Relaxed structures: P63/mmc Os(10-10) on Fm-3m TiN(100)

3 cells of Os(10-10) on 4 of TiN(100), with [0001] along [001]; the film is strained by +3.4% and −1.9% in the plane and −0.4% along its normal. The learned potential PET-MAD placed the film on the substrate, for up to three pairs of terminations. DFT then relaxed up to 6 Å on each side of the interface, with the rest of the substrate held and the rest of the film rigid, and the same atoms of each slab alone.

The interface (N24Os30Ti24), relaxed in r2SCAN+rVV10:
78
Lattice="2.9929 2.9929 0 -5.9858 5.9858 0 0 0 36" pbc="T T F"
N -2.991 2.992 6.567
N 0.001 2.993 6.567
N -5.984 5.985 6.567
N -2.991 5.985 6.567
Ti -1.496 4.487 6.749
Ti 1.497 4.487 6.749
Ti -4.489 7.48 6.749
Ti -1.496 7.48 6.749
N -1.497 4.488 8.73
N 1.496 4.488 8.73
N -4.49 7.481 8.73
N -1.497 7.481 8.73
Ti -0.002 2.991 8.75
Ti 2.991 2.991 8.75
Ti -2.995 5.984 8.75
Ti -0.002 5.984 8.75
Ti 1.494 1.496 10.83
Ti -1.499 4.489 10.83
Ti 1.494 4.489 10.83
Ti -1.499 7.482 10.83
N -0.001 2.992 10.86
N 2.992 2.992 10.86
N -2.993 5.984 10.86
N 0 5.985 10.86
Ti 0.014 2.976 12.958
N -1.489 4.48 12.952
N 1.5 4.483 12.973
Ti -2.996 5.986 12.979
Ti -0.005 5.989 12.977
N -4.486 7.477 12.955
N -1.489 7.473 12.967
Ti -2.979 8.964 12.977
Ti 1.489 1.502 15.129
N 0.014 2.977 15.115
Ti -1.464 4.455 15.093
Ti 1.508 4.476 15.124
N -2.983 5.974 15.136
N 0.012 5.971 15.1
Ti -1.485 7.469 15.079
N -2.983 8.967 15.115
N -1.477 4.468 17.079
N -4.469 7.461 17.09
Ti 0.002 5.982 17.192
Ti -2.93 8.914 17.242
N 1.483 4.501 17.296
N -1.461 7.445 17.251
Ti -2.951 5.942 17.487
Ti 0.046 2.946 17.668
Os -2.123 2.123 19.448
Os -4.252 4.252 19.37
Os -0.227 0.227 19.649
Os -1.69 4.684 20.168
Os 0.32 2.674 20.303
Os -3.671 6.665 20.256
Os -3.172 3.172 21.726
Os -5.16 5.16 21.802
Os -1.215 1.215 21.887
Os -2.661 5.654 22.511
Os 1.324 1.67 22.606
Os -0.729 3.722 22.564
Os -4.186 4.186 24.141
Os -0.188 0.189 24.171
Os -2.201 2.201 24.153
Os 0.304 2.689 24.927
Os -1.691 4.685 24.927
Os -3.687 6.68 24.927
Os -1.19 1.191 26.529
Os -3.186 3.187 26.529
Os -5.181 5.182 26.529
Os 1.304 1.689 27.311
Os -0.691 3.684 27.311
Os -2.686 5.679 27.311
Os -0.194 0.199 28.87
Os -2.189 2.195 28.87
Os -4.185 4.19 28.87
Os 0.308 2.688 29.52
Os -1.688 4.683 29.52
Os -3.683 6.678 29.52

The strained slab of P63/mmc Os(10-10) alone (Os30), relaxed in r2SCAN+rVV10:
30
Lattice="2.9929 2.9929 0 -5.9858 5.9858 0 0 0 23.04" pbc="T T F"
Os -0.078 0.085 6.529
Os -2.074 2.08 6.529
Os -4.069 4.076 6.529
Os 0.419 2.58 7.211
Os -1.576 4.576 7.211
Os -3.571 6.571 7.211
Os -1.076 1.083 8.777
Os -3.072 3.078 8.777
Os -5.067 5.074 8.777
Os 1.418 1.582 9.546
Os -0.578 3.577 9.545
Os -2.573 5.572 9.545
Os -0.079 0.086 11.137
Os -2.075 2.081 11.137
Os -4.07 4.077 11.137
Os 0.419 2.58 11.9
Os -1.576 4.576 11.9
Os -3.571 6.571 11.9
Os -1.075 1.082 13.502
Os -3.07 3.078 13.502
Os -5.066 5.073 13.502
Os 1.42 1.58 14.283
Os -0.575 3.575 14.283
Os -2.571 5.57 14.283
Os -0.079 0.09 15.843
Os -2.074 2.085 15.843
Os -4.069 4.081 15.843
Os 0.423 2.579 16.493
Os -1.572 4.574 16.493
Os -3.567 6.569 16.493
